Relaxed crystal structures

TlV5S8 (Cm), relaxed in r2SCAN:
{"group": "Cm", "cell": {"a": 17.69, "b": 3.495, "c": 8.598, "beta": 105.21}, "sites": [["Tl", "2a", 0, 0, 0], ["V", "2a", 0.1534, 0, 0.4715], ["V", "2a", 0.2067, 0, 0.8414], ["V", "2a", 0.4902, 0, 0.4981], ["V", "2a", 0.7841, 0, 0.1401], ["V", "2a", 0.8462, 0, 0.5097], ["S", "2a", 0.0718, 0, 0.6522], ["S", "2a", 0.2595, 0, 0.3322], ["S", "2a", 0.3327, 0, 0.0032], ["S", "2a", 0.4116, 0, 0.6785], ["S", "2a", 0.58, 0, 0.3169], ["S", "2a", 0.6586, 0, 0.9797], ["S", "2a", 0.7372, 0, 0.6525], ["S", "2a", 0.9214, 0, 0.3273]]}

KV5S8 (Cm), relaxed in r2SCAN:
{"group": "Cm", "cell": {"a": 17.659, "b": 3.504, "c": 8.585, "beta": 105.28}, "sites": [["K", "2a", 0.997, 0, 0.993], ["V", "2a", 0.1516, 0, 0.4664], ["V", "2a", 0.2051, 0, 0.8383], ["V", "2a", 0.489, 0, 0.4947], ["V", "2a", 0.7829, 0, 0.1366], ["V", "2a", 0.845, 0, 0.5076], ["S", "2a", 0.0706, 0, 0.648], ["S", "2a", 0.2584, 0, 0.3293], ["S", "2a", 0.3316, 0, -0.0001], ["S", "2a", 0.4106, 0, 0.6767], ["S", "2a", 0.5785, 0, 0.3115], ["S", "2a", 0.6569, 0, 0.9764], ["S", "2a", 0.7356, 0, 0.6489], ["S", "2a", 0.9201, 0, 0.3246]]}

TlV5S8 (C2/m), relaxed in PBEsol:
{"group": "C2/m", "cell": {"a": 17.078, "b": 3.184, "c": 8.399, "beta": 104.14}, "sites": [["Tl", "2a", 0, 0, 0], ["V", "2d", 0.5, 0, 0.5], ["V", "4i", 0.1457, 0, 0.4973], ["V", "4i", 0.2111, 0, 0.8583], ["S", "4i", 0.0731, 0, 0.6851], ["S", "4i", 0.585, 0, 0.3165], ["S", "4i", 0.6585, 0, 0.0019], ["S", "4i", 0.7417, 0, 0.6585]]}

LiFe5S8 (P-42m), relaxed in r2SCAN:
{"group": "P-42m", "cell": {"a": 5.178, "c": 10.904}, "sites": [["Li", "1b", 0.5, 0.5, 0.5], ["Fe", "1a", 0, 0, 0], ["Fe", "4m", 0, 0.5, 0.2426], ["S", "4n", 0.2545, 0.2545, 0.1177], ["S", "4n", 0.2465, 0.2465, 0.6451]]}

LiFe5S8 (R-3m), relaxed in r2SCAN:
{"group": "R-3m", "cell": {"a": 6.989, "c": 17.383}, "sites": [["Li", "3a", 0, 0, 0], ["Fe", "9d", 0.5, 0, 0.5], ["Fe", "6c", 0, 0, 0.3783], ["S", "6c", 0, 0, 0.248], ["S", "18h", 0.1619, -0.1619, 0.0887]]}

Fe5HfS8 (R-3m), relaxed in r2SCAN:
{"group": "R-3m", "cell": {"a": 7.142, "c": 17.414}, "sites": [["Hf", "3a", 0, 0, 0], ["Fe", "9d", 0.5, 0, 0.5], ["Fe", "6c", 0, 0, 0.3712], ["S", "6c", 0, 0, 0.2438], ["S", "18h", 0.1637, -0.1637, 0.0873]]}

CuFe5S8 (C2), relaxed in r2SCAN:
{"group": "C2", "cell": {"a": 7.416, "b": 10.251, "c": 7.413, "beta": 89.93}, "sites": [["Cu", "2a", 0, 0, 0], ["Fe", "2b", 0, 0.4988, 0.5], ["Fe", "2a", 0, 0.5044, 0], ["Fe", "2b", 0, -0.0069, 0.5], ["Fe", "4c", 0.2563, 0.2492, 0.7528], ["S", "4c", 0.2534, 0.1259, 0.996], ["S", "4c", 0.002, 0.8728, 0.2527], ["S", "4c", 0.7549, 0.1216, 0.502], ["S", "4c", 0.499, 0.8755, 0.7551]]}

Fe5TiS8 (R-3m), relaxed in r2SCAN:
{"group": "R-3m", "cell": {"a": 7.056, "c": 17.154}, "sites": [["Ti", "3a", 0, 0, 0], ["Fe", "9d", 0.5, 0, 0.5], ["Fe", "6c", 0, 0, 0.3718], ["S", "6c", 0, 0, 0.2439], ["S", "18h", 0.1608, -0.1608, 0.0852]]}

Fe5SnS8 (R-3m), relaxed in r2SCAN:
{"group": "R-3m", "cell": {"a": 7.059, "c": 17.865}, "sites": [["Sn", "3a", 0, 0, 0], ["Fe", "9d", 0.5, 0, 0.5], ["Fe", "6c", 0, 0, 0.3702], ["S", "6c", 0, 0, 0.2452], ["S", "18h", 0.1635, -0.1635, 0.0894]]}

CoCr5S8 (I-4m2), relaxed in r2SCAN:
{"group": "I-4m2", "cell": {"a": 7.191, "c": 9.589}, "sites": [["Co", "2a", 0, 0, 0], ["Cr", "2d", 0, 0.5, 0.75], ["Cr", "8i", 0.2523, 0, 0.6253], ["S", "8i", 0.7802, 0, 0.3735], ["S", "8i", 0.7285, 0, 0.8738]]}

CoCr5S8 (P2/m), relaxed in r2SCAN:
{"group": "P2/m", "cell": {"a": 5.988, "b": 3.41, "c": 11.146, "beta": 90.44}, "sites": [["Co", "1a", 0, 0, 0], ["Cr", "1h", 0.5, 0.5, 0.5], ["Cr", "2m", 0.9832, 0, 0.2545], ["Cr", "2n", 0.4842, 0.5, 0.7629], ["S", "2m", 0.3377, 0, 0.3706], ["S", "2n", 0.8387, 0.5, 0.866], ["S", "2m", 0.3251, 0, 0.8784], ["S", "2n", 0.8241, 0.5, 0.3745]]}

CoCr5S8 (P-1), relaxed in r2SCAN:
{"group": "P-1", "cell": {"a": 6.883, "b": 6.813, "c": 6.532, "alpha": 74.59, "beta": 58.48, "gamma": 60.56}, "sites": [["Cr", "1a", 0, 0, 0], ["Co", "1c", 0, 0.5, 0], ["Cr", "2i", 0.7261, 0.0066, 0.5212], ["Cr", "2i", 0.7247, 0.4994, 0.5128], ["S", "2i", 0.9689, 0.8352, 0.7398], ["S", "2i", 0.9724, 0.3279, 0.7324], ["S", "2i", 0.45, 0.8302, 0.7494], ["S", "2i", 0.4483, 0.3323, 0.7553]]}
